Relaxed structures from a DFT study of the aqueous equilibrium [Zn(NH3)4]²⁺ + NH3 ⇌ [Zn(NH3)5]²⁺

They can include metastable forms and fragments. Learned potentials proposed many of the starting structures.

A dissolved species (15 H, 5 N and 1 Zn atoms, charge +2, singlet), relaxed in B3LYP-D4 in a continuum of water:
21
pbc="F F F"
Zn -0.028 0.009 -0.025
N 1.672 -0.413 1.358
H 2.582 -0.285 0.907
H 1.657 -1.373 1.712
H 1.667 0.198 2.179
N 0.669 -1.533 -1.275
H 0.129 -1.641 -2.136
H 0.645 -2.438 -0.798
H 1.642 -1.38 -1.555
N 0.701 1.967 -0.257
H 0.741 2.46 0.639
H 0.137 2.546 -0.885
H 1.654 1.972 -0.631
N -1.357 -0.431 1.544
H -1.161 0.135 2.374
H -1.277 -1.409 1.837
H -2.34 -0.276 1.307
N -1.711 0.419 -1.394
H -1.395 0.687 -2.329
H -2.306 1.181 -1.058
H -2.32 -0.395 -1.514

A dissolved species (15 H, 5 N and 1 Zn atoms, charge +2, singlet), relaxed in B3LYP-D4 in a continuum of water:
21
pbc="F F F"
Zn 0.003 0.005 0.016
N -0.925 0.959 1.641
H -1.705 1.544 1.328
H -0.29 1.574 2.156
H -1.313 0.299 2.32
N 1.747 -1.134 0.302
H 2.088 -1.507 -0.589
H 2.518 -0.594 0.703
H 1.6 -1.94 0.915
N -0.822 0.18 -1.915
H -1.785 -0.162 -1.964
H -0.287 -0.369 -2.593
H -0.832 1.142 -2.264
N -1.235 -1.807 0.351
H -1.049 -2.536 -0.342
H -2.237 -1.607 0.299
H -1.071 -2.23 1.268
N 1.238 1.81 -0.358
H 1.833 2.049 0.439
H 0.667 2.636 -0.554
H 1.86 1.689 -1.161

A dissolved species (15 H, 5 N and 1 Zn atoms, charge +2, singlet), relaxed in B3LYP-D4 in a continuum of water:
21
pbc="F F F"
Zn 0.004 -0.026 0.001
N -0.071 -1.982 1.031
H -0.528 -2.702 0.465
H -0.586 -1.935 1.914
H 0.862 -2.337 1.257
N 1.158 -0.837 -1.555
H 0.799 -0.57 -2.476
H 2.124 -0.501 -1.513
H 1.202 -1.859 -1.541
N -2.095 0.014 -0.143
H -2.412 0.253 -1.086
H -2.492 0.722 0.482
H -2.54 -0.874 0.102
N 0.945 0.826 1.68
H 0.255 1.207 2.333
H 1.504 0.151 2.209
H 1.57 1.598 1.435
N 0.068 1.954 -1.016
H -0.364 1.929 -1.943
H 1.024 2.292 -1.149
H -0.425 2.677 -0.486

A dissolved species (17 H, 5 N, 1 O and 1 Zn atoms, charge +2, singlet), relaxed in B3LYP-D4 in a continuum of water:
24
pbc="F F F"
Zn 0.074 0.016 -0.073
N -0.845 1.453 -1.438
H -1.801 1.675 -1.152
H -0.9 1.105 -2.398
H -0.338 2.34 -1.478
N 1.937 -0.084 -1.154
H 2.141 -1.032 -1.479
H 1.949 0.517 -1.982
H 2.731 0.201 -0.576
N 0.586 1.665 1.249
H -0.139 2.386 1.266
H 1.448 2.129 0.953
H 0.731 1.375 2.219
N -0.967 -1.579 -1.119
H -0.442 -1.898 -1.937
H -1.884 -1.282 -1.46
H -1.127 -2.406 -0.537
N 0.749 -1.41 1.438
H 0.996 -2.319 1.039
H 0.026 -1.585 2.14
H 1.574 -1.082 1.945
O -2.056 0.123 1.178
H -2.498 -0.736 1.262
H -1.945 0.425 2.093

A dissolved species with 12 outer waters (39 H, 5 N, 12 O and 1 Zn atoms, charge +2, singlet), relaxed in B3LYP-D4 in a continuum of water:
57
pbc="F F F"
Zn 0.759 0.586 -1.497
N 2.129 -0.274 -0.008
H 3.112 -0.214 -0.278
H 1.906 -1.269 0.11
H 2.05 0.166 0.91
N 1.104 -0.99 -2.829
H 0.206 -1.413 -3.093
H 1.689 -1.735 -2.446
H 1.553 -0.672 -3.691
N 1.865 2.362 -1.571
H 1.575 2.939 -0.772
H 1.72 2.914 -2.419
H 2.873 2.212 -1.48
N -0.811 0.514 -0.126
H -0.886 1.389 0.395
H -0.704 -0.224 0.572
H -1.714 0.358 -0.58
N -0.686 1.436 -3.01
H -0.244 1.656 -3.906
H -1.126 2.299 -2.683
H -1.443 0.779 -3.211
O -0.639 -2.174 1.914
H -0.015 -2.556 1.241
H -0.745 -2.869 2.581
O -1.695 -2.087 -3.176
H -2.332 -1.65 -2.552
H -2.222 -2.35 -3.945
O -0.443 -4.171 -1.928
H -0.909 -3.441 -2.41
H 0.061 -4.642 -2.609
O 0.318 0.009 3.354
H 0.053 -0.763 2.803
H 1.299 0.09 3.279
O -0.941 2.227 2.606
H -1.057 2.763 3.406
H -0.451 1.405 2.907
O 3.39 2.595 1.664
H 2.496 2.949 1.432
H 3.791 2.352 0.816
O 0.893 3.564 1.043
H 0.813 4.506 1.257
H 0.213 3.11 1.602
O 3.045 0.422 3.293
H 3.559 -0.31 2.922
H 3.21 1.187 2.685
O -3.337 -0.816 -1.438
H -3.355 -1.124 -0.491
H -4.264 -0.739 -1.706
O 1.083 -3.149 0.067
H 0.562 -3.537 -0.684
H 1.61 -3.881 0.42
O -3.452 1.167 2.036
H -3.983 1.294 2.837
H -2.573 1.565 2.248
O -3.254 -1.464 1.187
H -2.338 -1.751 1.4
H -3.32 -0.549 1.551

A dissolved species with 12 outer waters (41 H, 5 N, 13 O and 1 Zn atoms, charge +2, singlet), relaxed in B3LYP-D4 in a continuum of water:
60
pbc="F F F"
Zn 1.848 -0.059 -0.578
N 0.524 0.625 -2.174
H -0.269 1.16 -1.815
H 0.129 -0.15 -2.713
H 1.013 1.233 -2.834
N 3.583 -0.149 -1.914
H 3.325 -0.484 -2.845
H 4.029 0.762 -2.047
H 4.309 -0.78 -1.57
N 2.16 2.035 -0.018
H 1.361 2.618 -0.274
H 2.979 2.445 -0.47
H 2.289 2.143 0.992
N 1.321 -2.144 -0.983
H 0.558 -2.211 -1.663
H 1.009 -2.631 -0.141
H 2.104 -2.682 -1.36
N 3.001 -0.67 1.195
H 2.667 -1.549 1.596
H 2.94 0.033 1.936
H 3.994 -0.8 0.993
O 0.034 -0.006 0.812
H -0.715 -0.627 0.616
H 0.232 -0.139 1.766
O -2.911 -0.147 -1.882
H -2.724 -0.563 -1.008
H -2.657 0.797 -1.774
O 0.461 4.03 2.321
H 1.119 3.361 2.63
H 0.949 4.591 1.698
O 2.157 1.997 3.113
H 1.536 1.275 3.374
H 2.687 2.183 3.902
O -2.314 2.552 -1.406
H -1.937 2.567 -0.491
H -1.675 3.033 -1.953
O -2.2 1.089 3.437
H -2.582 1.703 4.082
H -2 1.628 2.627
O -2.135 -1.525 0.374
H -2.643 -1.564 1.219
H -2.047 -2.44 0.017
O -1.34 2.317 1.143
H -0.705 2.988 1.496
H -0.788 1.514 0.964
O -1.797 -3.837 -1.092
H -1.003 -4.347 -0.874
H -1.527 -3.247 -1.841
O -3.473 -1.265 2.752
H -3.059 -0.423 3.057
H -3.253 -1.916 3.435
O -1.138 -1.965 -2.981
H -1.79 -1.271 -2.719
H -1.349 -2.205 -3.911
O 0.319 0.022 3.557
H -0.593 0.376 3.7
H 0.427 -0.718 4.173
O -1.725 -2.711 -5.604
H -1.494 -3.638 -5.772
H -1.222 -2.212 -6.267
